Relaxed surfaces of Sc10Al4O3 (I4/mmm)

Miller indices refer to the conventional cell with roughly a = 4.3 Å, c = 32.6 Å. A slab's termination, or an adsorbate's site, needn't be the most stable one. Unless it was free, the lattice is the bulk crystal's, which may come from another functional.

A (001) slab (4 Al, 3 O and 10 Sc atoms), relaxed in r2SCAN:
17
Lattice="4.3258 0 0 0 4.3258 0 0 0 28.4498" pbc="T T F"
Sc 0 0 7.572
Al 2.163 2.163 7.782
O 0 0 9.811
Sc 2.163 0 9.786
Sc 0 2.163 9.786
Sc 0 0 12.019
Al 2.163 2.163 12.036
O 0 0 14.225
Sc 2.163 0 14.225
Sc 0 2.163 14.225
Sc 0 0 16.431
Al 2.163 2.163 16.414
O 0 0 18.638
Sc 2.163 0 18.664
Sc 0 2.163 18.664
Al 2.163 2.163 20.668
Sc 0 0 20.878
